Relaxed structures from a DFT study of a neutral Ge atom on Si's site in clean Si(001)-2×1, strained by −1.5% in its plane

They can include metastable forms and reference structures, such as a clean host or a free molecule. Learned potentials proposed many of the starting structures, and made any amorphous part.

A slab (GeH32Si223), relaxed in r2SCAN+rVV10 with the first 64 atoms held:
256
Lattice="15.1441 0 0 0 15.1441 0 0 0 32.5" pbc="T T F"
H 1.122 1.893 6
H 2.664 1.893 6
H 4.908 1.893 6
H 6.45 1.893 6
H 8.694 1.893 6
H 10.236 1.893 6
H 12.48 1.893 6
H 14.022 1.893 6
H 1.122 5.679 6
H 2.664 5.679 6
H 4.908 5.679 6
H 6.45 5.679 6
H 8.694 5.679 6
H 10.236 5.679 6
H 12.48 5.679 6
H 14.022 5.679 6
H 1.122 9.465 6
H 2.664 9.465 6
H 4.908 9.465 6
H 6.45 9.465 6
H 8.694 9.465 6
H 10.236 9.465 6
H 12.48 9.465 6
H 14.022 9.465 6
H 1.122 13.251 6
H 2.664 13.251 6
H 4.908 13.251 6
H 6.45 13.251 6
H 8.694 13.251 6
H 10.236 13.251 6
H 12.48 13.251 6
H 14.022 13.251 6
Si 0 1.893 6.98
Si 3.786 1.893 6.98
Si 7.572 1.893 6.98
Si 11.358 1.893 6.98
Si 0 5.679 6.98
Si 3.786 5.679 6.98
Si 7.572 5.679 6.98
Si 11.358 5.679 6.98
Si 0 9.465 6.98
Si 3.786 9.465 6.98
Si 7.572 9.465 6.98
Si 11.358 9.465 6.98
Si 0 13.251 6.98
Si 3.786 13.251 6.98
Si 7.572 13.251 6.98
Si 11.358 13.251 6.98
Si 0 0 8.354
Si 3.786 0 8.354
Si 7.572 0 8.354
Si 11.358 0 8.354
Si 0 3.786 8.354
Si 3.786 3.786 8.354
Si 7.572 3.786 8.354
Si 11.358 3.786 8.354
Si 0 7.572 8.354
Si 3.786 7.572 8.354
Si 7.572 7.572 8.354
Si 11.358 7.572 8.354
Si 0 11.358 8.354
Si 3.786 11.358 8.354
Si 7.572 11.358 8.354
Si 11.358 11.358 8.354
Si 1.893 0 9.722
Si 5.679 0 9.73
Si 9.465 0 9.722
Si 13.251 0 9.729
Si 1.893 3.786 9.722
Si 5.679 3.786 9.73
Si 9.465 3.786 9.722
Si 13.251 3.786 9.73
Si 1.893 7.572 9.722
Si 5.679 7.572 9.73
Si 9.465 7.572 9.722
Si 13.251 7.572 9.73
Si 1.893 11.358 9.722
Si 5.679 11.358 9.73
Si 9.465 11.358 9.722
Si 13.251 11.358 9.73
Si 1.893 1.893 11.093
Si 5.679 1.893 11.106
Si 9.465 1.893 11.093
Si 13.251 1.892 11.106
Si 1.893 5.679 11.093
Si 5.679 5.679 11.106
Si 9.465 5.679 11.093
Si 13.251 5.679 11.106
Si 1.893 9.465 11.092
Si 5.679 9.465 11.106
Si 9.465 9.465 11.092
Si 13.251 9.465 11.106
Si 1.893 13.251 11.093
Si 5.679 13.251 11.106
Si 9.465 13.251 11.093
Si 13.251 13.252 11.105
Si 0.008 1.892 12.473
Si 3.778 1.893 12.473
Si 7.58 1.893 12.473
Si 11.35 1.892 12.473
Si 0.008 5.678 12.473
Si 3.778 5.679 12.473
Si 7.58 5.679 12.473
Si 11.35 5.679 12.473
Si 0.008 9.465 12.473
Si 3.778 9.465 12.473
Si 7.58 9.465 12.473
Si 11.35 9.465 12.473
Si 0.007 13.252 12.473
Si 3.778 13.252 12.474
Si 7.58 13.251 12.473
Si 11.351 13.252 12.473
Si 0.018 0 13.848
Si 3.777 0 13.849
Si 7.589 0 13.848
Si 11.349 0 13.849
Si 0.008 3.784 13.846
Si 3.769 3.786 13.847
Si 7.581 3.785 13.848
Si 11.342 3.785 13.846
Si 0.017 7.572 13.847
Si 3.777 7.572 13.848
Si 7.59 7.572 13.847
Si 11.35 7.572 13.848
Si 0.008 11.359 13.846
Si 3.769 11.359 13.847
Si 7.581 11.358 13.848
Si 11.342 11.36 13.846
Si 1.898 0 15.25
Si 5.685 0 15.197
Si 9.47 0 15.25
Si 13.257 0 15.196
Si 1.887 3.784 15.246
Si 5.674 3.786 15.196
Si 9.462 3.784 15.246
Si 13.246 3.786 15.195
Si 1.898 7.572 15.248
Si 5.685 7.572 15.195
Si 9.47 7.572 15.248
Si 13.257 7.572 15.196
Si 1.887 11.36 15.246
Si 5.674 11.358 15.196
Si 9.462 11.36 15.246
Si 13.246 11.358 15.195
Si 1.894 1.893 16.634
Si 5.679 1.893 16.561
Si 9.464 1.893 16.634
Si 13.251 1.893 16.56
Si 1.89 5.676 16.629
Si 5.679 5.679 16.559
Si 9.468 5.676 16.63
Si 13.251 5.679 16.559
Si 1.89 9.468 16.63
Si 5.679 9.465 16.559
Si 9.468 9.468 16.63
Si 13.251 9.465 16.56
Si 1.894 13.251 16.634
Si 5.679 13.251 16.56
Si 9.465 13.251 16.634
Si 13.251 13.251 16.559
Si 3.825 1.894 17.973
Si 7.534 1.893 17.973
Si 11.396 1.893 17.971
Si 15.107 1.893 17.971
Si 3.82 5.674 17.966
Si 7.537 5.676 17.966
Si 11.396 5.678 17.971
Si 15.106 5.68 17.971
Si 3.82 9.47 17.966
Si 7.538 9.469 17.966
Si 11.396 9.465 17.971
Si 15.106 9.465 17.971
Si 3.825 13.25 17.972
Si 11.396 13.25 17.971
Si 7.534 13.251 17.973
Si 15.107 13.252 17.971
Si 3.82 0 19.346
Si 7.488 0 19.348
Si 11.391 -0.001 19.343
Si 15.062 0 19.345
Si 3.87 3.787 19.349
Si 7.539 3.787 19.347
Si 11.442 3.786 19.346
Si 15.111 3.787 19.345
Si 3.793 7.572 19.325
Si 7.513 7.572 19.328
Si 11.394 7.571 19.345
Si 15.058 7.572 19.347
Si 3.87 11.358 19.349
Si 7.539 11.358 19.347
Si 11.442 11.357 19.346
Si 15.111 11.358 19.345
Si 1.865 0.001 20.603
Si 1.921 3.788 20.604
Si 9.495 3.786 20.604
Si 1.859 7.573 20.606
Si 9.442 7.571 20.605
Si 1.922 11.36 20.603
Si 9.494 11.357 20.604
Si 9.437 15.143 20.602
Si 5.647 0 20.834
Si 13.219 -0.001 20.828
Si 5.711 3.781 20.835
Si 13.283 3.787 20.83
Ge 5.644 7.572 20.839
Si 13.219 7.572 20.831
Si 5.711 11.364 20.835
Si 13.283 11.358 20.83
Si 1.893 1.894 21.954
Si 9.466 1.892 21.953
Si 1.895 5.679 21.958
Si 9.463 5.677 21.958
Si 1.895 9.468 21.957
Si 9.463 9.464 21.956
Si 1.894 13.252 21.955
Si 9.465 13.25 21.955
Si 5.679 1.89 22.249
Si 13.251 1.892 22.242
Si 13.251 5.679 22.245
Si 13.25 9.465 22.245
Si 5.679 13.254 22.25
Si 13.251 13.252 22.243
Si 5.679 5.651 22.274
Si 5.679 9.494 22.273
Si 0.1 1.779 23.506
Si 7.677 1.782 23.509
Si 3.682 2.006 23.511
Si 11.258 2.005 23.506
Si 3.679 5.558 23.523
Si 11.257 5.566 23.51
Si 0.101 5.79 23.509
Si 7.678 5.787 23.522
Si 0.101 9.353 23.508
Si 7.678 9.36 23.52
Si 3.678 9.585 23.521
Si 11.256 9.578 23.509
Si 3.683 13.137 23.513
Si 11.259 13.139 23.508
Si 0.1 13.364 23.507
Si 7.676 13.364 23.512
Si 2.792 -0.001 24.25
Si 10.367 0 24.249
Si 0.985 3.783 24.254
Si 8.573 3.784 24.259
Si 2.798 7.571 24.256
Si 10.368 7.572 24.254
Si 0.986 11.359 24.253
Si 8.573 11.363 24.26
Si 0.58 0 25.005
Si 8.157 0.002 25.008
Si 3.193 3.778 25.018
Si 10.787 3.783 25.008
Si 0.584 7.572 25.003
Si 8.157 7.574 25.013
Si 3.194 11.363 25.018
Si 10.786 11.36 25.008

A slab (GeH32Si223), relaxed in r2SCAN+rVV10 with the first 64 atoms held:
256
Lattice="15.1441 0 0 0 15.1441 0 0 0 32.5" pbc="T T F"
H 1.122 1.893 6
H 2.664 1.893 6
H 4.908 1.893 6
H 6.45 1.893 6
H 8.694 1.893 6
H 10.236 1.893 6
H 12.48 1.893 6
H 14.022 1.893 6
H 1.122 5.679 6
H 2.664 5.679 6
H 4.908 5.679 6
H 6.45 5.679 6
H 8.694 5.679 6
H 10.236 5.679 6
H 12.48 5.679 6
H 14.022 5.679 6
H 1.122 9.465 6
H 2.664 9.465 6
H 4.908 9.465 6
H 6.45 9.465 6
H 8.694 9.465 6
H 10.236 9.465 6
H 12.48 9.465 6
H 14.022 9.465 6
H 1.122 13.251 6
H 2.664 13.251 6
H 4.908 13.251 6
H 6.45 13.251 6
H 8.694 13.251 6
H 10.236 13.251 6
H 12.48 13.251 6
H 14.022 13.251 6
Si 0 1.893 6.98
Si 3.786 1.893 6.98
Si 7.572 1.893 6.98
Si 11.358 1.893 6.98
Si 0 5.679 6.98
Si 3.786 5.679 6.98
Si 7.572 5.679 6.98
Si 11.358 5.679 6.98
Si 0 9.465 6.98
Si 3.786 9.465 6.98
Si 7.572 9.465 6.98
Si 11.358 9.465 6.98
Si 0 13.251 6.98
Si 3.786 13.251 6.98
Si 7.572 13.251 6.98
Si 11.358 13.251 6.98
Si 0 0 8.354
Si 3.786 0 8.354
Si 7.572 0 8.354
Si 11.358 0 8.354
Si 0 3.786 8.354
Si 3.786 3.786 8.354
Si 7.572 3.786 8.354
Si 11.358 3.786 8.354
Si 0 7.572 8.354
Si 3.786 7.572 8.354
Si 7.572 7.572 8.354
Si 11.358 7.572 8.354
Si 0 11.358 8.354
Si 3.786 11.358 8.354
Si 7.572 11.358 8.354
Si 11.358 11.358 8.354
Si 1.893 0 9.721
Si 5.679 0 9.73
Si 9.465 0 9.722
Si 13.251 0 9.73
Si 1.893 3.786 9.722
Si 5.679 3.786 9.73
Si 9.465 3.786 9.722
Si 13.251 3.786 9.73
Si 1.893 7.572 9.722
Si 5.679 7.572 9.73
Si 9.465 7.572 9.722
Si 13.251 7.572 9.73
Si 1.893 11.358 9.722
Si 5.679 11.358 9.73
Si 9.465 11.358 9.722
Si 13.251 11.358 9.73
Si 1.893 1.892 11.092
Si 5.679 1.893 11.107
Si 9.465 1.893 11.093
Si 13.251 1.893 11.107
Si 1.893 5.679 11.092
Si 5.679 5.679 11.106
Si 9.465 5.679 11.093
Si 13.251 5.679 11.106
Si 1.893 9.465 11.092
Si 5.679 9.465 11.106
Si 9.465 9.465 11.093
Si 13.251 9.465 11.106
Si 1.893 13.252 11.092
Si 5.679 13.251 11.107
Si 9.465 13.251 11.092
Si 13.251 13.251 11.107
Si 0.009 1.891 12.472
Si 3.778 1.893 12.473
Si 7.58 1.892 12.474
Si 11.35 1.893 12.474
Si 0.009 5.679 12.473
Si 3.778 5.679 12.473
Si 7.58 5.679 12.473
Si 11.35 5.679 12.473
Si 0.008 9.465 12.473
Si 3.778 9.465 12.473
Si 7.58 9.465 12.473
Si 11.35 9.466 12.473
Si 0.009 13.252 12.472
Si 3.777 13.252 12.473
Si 7.581 13.251 12.474
Si 11.349 13.251 12.474
Si 0.009 0 13.849
Si 3.768 0 13.848
Si 7.581 0 13.849
Si 11.34 0 13.848
Si 0.019 3.784 13.845
Si 3.776 3.786 13.846
Si 7.59 3.786 13.848
Si 11.349 3.786 13.848
Si 0.009 7.572 13.847
Si 3.768 7.572 13.847
Si 7.581 7.572 13.848
Si 11.341 7.573 13.847
Si 0.019 11.359 13.845
Si 3.776 11.359 13.846
Si 7.59 11.358 13.848
Si 11.349 11.359 13.848
Si 1.888 0 15.249
Si 5.674 0 15.196
Si 9.46 0 15.25
Si 13.245 0 15.196
Si 1.898 3.786 15.248
Si 5.683 3.785 15.192
Si 9.47 3.787 15.25
Si 13.259 3.784 15.192
Si 1.888 7.572 15.249
Si 5.673 7.572 15.195
Si 9.46 7.572 15.248
Si 13.246 7.572 15.195
Si 1.898 11.358 15.248
Si 5.683 11.359 15.193
Si 9.47 11.357 15.25
Si 13.259 11.36 15.192
Si 1.893 1.893 16.634
Si 5.679 1.894 16.559
Si 9.465 1.894 16.635
Si 13.251 1.893 16.56
Si 1.893 5.679 16.634
Si 5.677 5.677 16.556
Si 9.465 5.68 16.635
Si 13.254 5.676 16.555
Si 1.893 9.465 16.634
Si 5.677 9.467 16.556
Si 9.465 9.464 16.635
Si 13.254 9.468 16.555
Si 1.893 13.251 16.634
Si 5.678 13.25 16.559
Si 9.465 13.251 16.635
Si 13.25 13.251 16.56
Si 3.824 1.893 17.971
Si 7.533 1.896 17.971
Si 11.396 1.893 17.972
Si 15.106 1.894 17.971
Si 3.825 5.679 17.971
Si 7.53 5.676 17.967
Si 11.401 5.675 17.966
Si 15.106 5.679 17.97
Si 3.824 9.465 17.971
Si 7.531 9.468 17.968
Si 11.401 9.468 17.966
Si 15.106 9.467 17.971
Si 7.533 13.249 17.971
Si 11.396 13.25 17.972
Si 3.824 13.251 17.971
Si 15.105 13.251 17.971
Si 3.869 0 19.346
Si 7.536 0 19.342
Si 11.441 -0.001 19.346
Si 15.11 0 19.344
Si 3.82 3.786 19.345
Si 7.488 3.788 19.348
Si 11.391 3.787 19.347
Si 15.06 3.787 19.346
Si 3.869 7.572 19.346
Si 7.514 7.572 19.331
Si 11.473 7.572 19.328
Si 15.115 7.573 19.344
Si 3.819 11.358 19.345
Si 7.488 11.357 19.348
Si 11.391 11.356 19.347
Si 15.06 11.358 19.346
Si 1.921 0.001 20.602
Si 1.864 3.788 20.602
Si 9.436 3.779 20.606
Si 1.923 7.573 20.602
Ge 9.501 7.57 20.607
Si 1.864 11.36 20.602
Si 9.436 11.362 20.606
Si 9.49 15.143 20.598
Si 5.71 0 20.831
Si 13.282 0 20.83
Si 5.647 3.786 20.832
Si 13.219 3.786 20.832
Si 5.705 7.572 20.834
Si 13.291 7.572 20.833
Si 5.647 11.358 20.832
Si 13.219 11.358 20.832
Si 1.893 1.895 21.953
Si 9.463 1.885 21.952
Si 9.466 5.649 21.985
Si 1.893 5.68 21.953
Si 1.893 9.467 21.953
Si 9.465 9.491 21.984
Si 1.892 13.253 21.955
Si 9.463 13.255 21.951
Si 5.679 1.893 22.246
Si 13.25 1.892 22.245
Si 5.68 5.678 22.249
Si 13.251 5.679 22.248
Si 5.679 9.466 22.248
Si 13.251 9.466 22.247
Si 5.679 13.252 22.246
Si 13.25 13.252 22.246
Si 3.684 1.781 23.508
Si 11.253 1.781 23.503
Si 0.102 2.004 23.507
Si 7.674 2.006 23.508
Si 0.103 5.564 23.509
Si 7.668 5.564 23.524
Si 3.683 5.792 23.508
Si 11.266 5.79 23.528
Si 3.683 9.354 23.508
Si 11.265 9.359 23.527
Si 0.103 9.576 23.508
Si 7.668 9.581 23.524
Si 0.1 13.137 23.509
Si 7.674 13.139 23.507
Si 3.684 13.365 23.508
Si 11.253 13.367 23.504
Si 8.564 0 24.248
Si 0.99 15.142 24.249
Si 2.793 3.786 24.25
Si 10.373 3.788 24.26
Si 0.991 7.57 24.25
Si 8.559 7.572 24.259
Si 2.794 11.359 24.251
Si 10.371 11.361 24.259
Si 3.202 0.001 25.006
Si 10.775 0.002 25.006
Si 0.581 3.784 25.007
Si 8.157 3.779 25.015
Si 3.203 7.573 25.006
Si 10.772 7.574 25.012
Si 0.582 11.357 25.007
Si 8.156 11.366 25.015

A slab (GeH32Si223), relaxed in r2SCAN+rVV10 with the first 64 atoms held:
256
Lattice="15.1441 0 0 0 15.1441 0 0 0 32.5" pbc="T T F"
H 1.122 1.893 6
H 2.664 1.893 6
H 4.908 1.893 6
H 6.45 1.893 6
H 8.694 1.893 6
H 10.236 1.893 6
H 12.48 1.893 6
H 14.022 1.893 6
H 1.122 5.679 6
H 2.664 5.679 6
H 4.908 5.679 6
H 6.45 5.679 6
H 8.694 5.679 6
H 10.236 5.679 6
H 12.48 5.679 6
H 14.022 5.679 6
H 1.122 9.465 6
H 2.664 9.465 6
H 4.908 9.465 6
H 6.45 9.465 6
H 8.694 9.465 6
H 10.236 9.465 6
H 12.48 9.465 6
H 14.022 9.465 6
H 1.122 13.251 6
H 2.664 13.251 6
H 4.908 13.251 6
H 6.45 13.251 6
H 8.694 13.251 6
H 10.236 13.251 6
H 12.48 13.251 6
H 14.022 13.251 6
Si 0 1.893 6.98
Si 3.786 1.893 6.98
Si 7.572 1.893 6.98
Si 11.358 1.893 6.98
Si 0 5.679 6.98
Si 3.786 5.679 6.98
Si 7.572 5.679 6.98
Si 11.358 5.679 6.98
Si 0 9.465 6.98
Si 3.786 9.465 6.98
Si 7.572 9.465 6.98
Si 11.358 9.465 6.98
Si 0 13.251 6.98
Si 3.786 13.251 6.98
Si 7.572 13.251 6.98
Si 11.358 13.251 6.98
Si 0 0 8.354
Si 3.786 0 8.354
Si 7.572 0 8.354
Si 11.358 0 8.354
Si 0 3.786 8.354
Si 3.786 3.786 8.354
Si 7.572 3.786 8.354
Si 11.358 3.786 8.354
Si 0 7.572 8.354
Si 3.786 7.572 8.354
Si 7.572 7.572 8.354
Si 11.358 7.572 8.354
Si 0 11.358 8.354
Si 3.786 11.358 8.354
Si 7.572 11.358 8.354
Si 11.358 11.358 8.354
Si 1.893 0 9.721
Si 5.679 0 9.73
Si 9.465 0 9.722
Si 13.251 0 9.73
Si 1.893 3.786 9.722
Si 5.679 3.786 9.73
Si 9.465 3.786 9.722
Si 13.251 3.786 9.73
Si 1.893 7.572 9.722
Si 5.679 7.572 9.73
Si 9.465 7.572 9.722
Si 13.251 7.572 9.73
Si 1.893 11.358 9.722
Si 5.679 11.358 9.73
Si 9.465 11.358 9.722
Si 13.251 11.358 9.73
Si 1.893 1.892 11.091
Si 5.679 1.893 11.107
Si 9.465 1.893 11.092
Si 13.251 1.893 11.107
Si 1.893 5.679 11.092
Si 5.679 5.679 11.106
Si 9.465 5.679 11.093
Si 13.251 5.679 11.106
Si 1.893 9.465 11.092
Si 5.679 9.465 11.106
Si 9.465 9.465 11.092
Si 13.251 9.465 11.106
Si 1.893 13.252 11.092
Si 5.679 13.251 11.107
Si 9.465 13.251 11.093
Si 13.251 13.251 11.107
Si 0.009 1.892 12.473
Si 3.777 1.892 12.472
Si 7.581 1.893 12.474
Si 11.35 1.893 12.474
Si 0.008 5.679 12.473
Si 3.778 5.679 12.473
Si 7.58 5.679 12.473
Si 11.35 5.679 12.473
Si 0.009 9.465 12.473
Si 3.778 9.465 12.473
Si 7.58 9.465 12.473
Si 11.35 9.465 12.473
Si 0.008 13.252 12.473
Si 3.777 13.253 12.473
Si 7.581 13.251 12.474
Si 11.35 13.252 12.474
Si 0.018 0 13.848
Si 3.778 0 13.849
Si 7.59 0 13.848
Si 11.349 0 13.849
Si 0.01 3.785 13.846
Si 3.767 3.785 13.845
Si 7.581 3.786 13.848
Si 11.34 3.786 13.848
Si 0.018 7.572 13.847
Si 3.777 7.572 13.847
Si 7.589 7.572 13.847
Si 11.35 7.573 13.848
Si 0.01 11.358 13.846
Si 3.767 11.36 13.845
Si 7.581 11.358 13.848
Si 11.34 11.358 13.848
Si 1.898 0 15.249
Si 5.685 0 15.196
Si 9.47 0 15.25
Si 13.257 0 15.196
Si 1.888 3.786 15.248
Si 5.672 3.784 15.192
Si 9.46 3.787 15.25
Si 13.247 3.784 15.193
Si 1.898 7.572 15.249
Si 5.684 7.572 15.195
Si 9.47 7.572 15.248
Si 13.257 7.572 15.195
Si 1.888 11.358 15.248
Si 5.672 11.36 15.192
Si 9.46 11.357 15.25
Si 13.247 11.359 15.193
Si 1.893 1.893 16.634
Si 5.68 1.894 16.56
Si 9.466 1.894 16.635
Si 13.252 1.894 16.559
Si 1.893 5.679 16.634
Si 5.676 5.676 16.555
Si 9.465 5.68 16.635
Si 13.254 5.677 16.556
Si 1.893 9.465 16.634
Si 5.676 9.468 16.555
Si 9.465 9.464 16.635
Si 13.253 9.467 16.556
Si 1.893 13.251 16.634
Si 5.68 13.251 16.56
Si 9.466 13.25 16.634
Si 13.252 13.25 16.559
Si 3.825 1.894 17.971
Si 7.535 1.894 17.972
Si 11.397 1.895 17.971
Si 15.106 1.893 17.971
Si 3.824 5.678 17.97
Si 7.529 5.676 17.966
Si 11.4 5.676 17.967
Si 15.106 5.68 17.971
Si 3.824 9.466 17.97
Si 7.529 9.468 17.966
Si 11.4 9.468 17.968
Si 15.106 9.465 17.971
Si 11.397 13.248 17.971
Si 3.825 13.25 17.971
Si 7.535 13.251 17.972
Si 15.106 13.252 17.971
Si 3.82 0 19.344
Si 7.489 0 19.345
Si 11.395 -0.001 19.342
Si 15.061 0 19.346
Si 3.87 3.787 19.346
Si 7.54 3.788 19.347
Si 11.442 3.787 19.348
Si 15.111 3.787 19.345
Si 3.816 7.572 19.344
Si 7.458 7.572 19.328
Si 11.416 7.571 19.332
Si 15.062 7.572 19.346
Si 3.871 11.358 19.346
Si 7.54 11.357 19.347
Si 11.442 11.356 19.349
Si 15.111 11.358 19.345
Si 1.865 0.001 20.602
Si 1.922 3.788 20.602
Si 9.495 3.78 20.606
Si 1.864 7.573 20.602
Ge 9.43 7.57 20.607
Si 1.922 11.36 20.602
Si 9.495 11.362 20.607
Si 9.44 15.143 20.597
Si 5.648 0 20.83
Si 13.22 -0.001 20.831
Si 5.711 3.787 20.832
Si 13.284 3.787 20.832
Si 5.64 7.572 20.833
Si 13.225 7.572 20.834
Si 5.711 11.359 20.832
Si 13.284 11.358 20.833
Si 9.467 1.885 21.95
Si 1.893 1.894 21.953
Si 9.465 5.65 21.986
Si 1.893 5.681 21.954
Si 1.893 9.467 21.952
Si 9.465 9.491 21.985
Si 1.894 13.253 21.954
Si 9.466 13.256 21.952
Si 5.68 1.893 22.245
Si 13.251 1.893 22.245
Si 5.679 5.679 22.248
Si 13.251 5.678 22.249
Si 5.679 9.466 22.247
Si 13.251 9.466 22.249
Si 5.68 13.252 22.245
Si 13.251 13.251 22.246
Si 0.102 1.78 23.508
Si 7.678 1.781 23.502
Si 3.685 2.005 23.507
Si 11.256 2.006 23.506
Si 3.684 5.566 23.509
Si 11.263 5.564 23.525
Si 0.103 5.791 23.509
Si 7.664 5.789 23.529
Si 0.104 9.352 23.508
Si 7.665 9.358 23.527
Si 3.683 9.577 23.507
Si 11.262 9.58 23.523
Si 3.686 13.138 23.509
Si 11.256 13.139 23.508
Si 0.103 13.363 23.508
Si 7.677 13.366 23.505
Si 2.796 -0.001 24.249
Si 10.364 0 24.247
Si 0.991 3.785 24.251
Si 8.559 3.787 24.259
Si 2.796 7.571 24.252
Si 10.371 7.572 24.259
Si 0.993 11.358 24.25
Si 8.558 11.36 24.26
Si 0.584 0 25.005
Si 8.153 0.002 25.007
Si 3.204 3.784 25.007
Si 10.774 3.778 25.014
Si 0.584 7.572 25.006
Si 8.157 7.574 25.013
Si 3.205 11.357 25.007
Si 10.774 11.366 25.014
